Relaxed point defects in N8Zr7 (Fmm2)

Each is one defect in a periodic cell, named by the atoms that it adds and removes. Nearby atoms may have rearranged, and its site needn't be the most stable one. Unless it was free, the lattice is the bulk crystal's, which may come from another functional.

One interstitial H atom (HN32Zr28), relaxed in r2SCAN with the lattice free:
61
Lattice="6.4706 0 6.4249 6.4706 0 -6.4249 0 9.1733 -6.4249" pbc="T T T"
H 6.473 9.155 -11.941
Zr 6.473 6.977 -9.973
N 6.473 9.155 -9.594
Zr 4.838 9.155 -8.17
Zr 8.109 9.155 -8.17
N 4.876 6.888 -8.128
N 8.071 6.888 -8.128
Zr 1.554 9.155 -7.85
Zr 11.393 9.155 -7.85
N 6.473 4.72 -6.493
Zr 6.473 6.96 -6.483
N 3.295 9.155 -6.51
N 6.473 9.155 -6.495
N 9.652 9.155 -6.51
Zr 3.13 6.854 -6.432
Zr 9.817 6.854 -6.432
Zr 4.88 4.619 -4.893
Zr 8.067 4.619 -4.893
N 4.843 6.895 -4.857
N 8.104 6.895 -4.857
N 4.768 2.435 -4.791
N 8.179 2.435 -4.791
N 1.708 6.702 -4.791
N 11.239 6.702 -4.791
Zr 4.771 9.155 -4.846
Zr 8.175 9.155 -4.846
Zr 6.473 2.16 -3.548
Zr 3.254 2.175 -3.286
Zr 9.693 2.175 -3.286
N 6.473 4.532 -3.27
Zr 3.222 6.962 -3.286
Zr 9.725 6.962 -3.286
N 3.238 4.568 -3.236
N 9.709 4.568 -3.236
Zr 6.473 6.871 -3.165
N 3.317 9.155 -3.167
N 6.473 9.155 -3.167
N 9.63 9.155 -3.167
N 4.876 2.249 -1.703
N 8.071 2.249 -1.703
N 1.688 2.279 -1.69
N 11.259 2.279 -1.69
N 4.788 6.857 -1.69
N 8.158 6.857 -1.69
Zr 1.595 4.553 -1.637
Zr 4.882 4.584 -1.637
Zr 8.065 4.584 -1.637
Zr 11.352 4.553 -1.637
Zr 6.473 2.176 -0.058
N 6.473 4.417 -0.068
N 3.238 4.568 -0.054
N 9.709 4.568 -0.054
N 6.473 9.155 -0.109
Zr 3.13 2.283 -0.007
Zr 9.817 2.283 -0.007
Zr 4.88 4.518 1.532
Zr 8.067 4.518 1.532
N 4.843 2.242 1.568
N 8.104 2.242 1.568
N 6.473 4.605 3.155
Zr 6.473 2.266 3.26
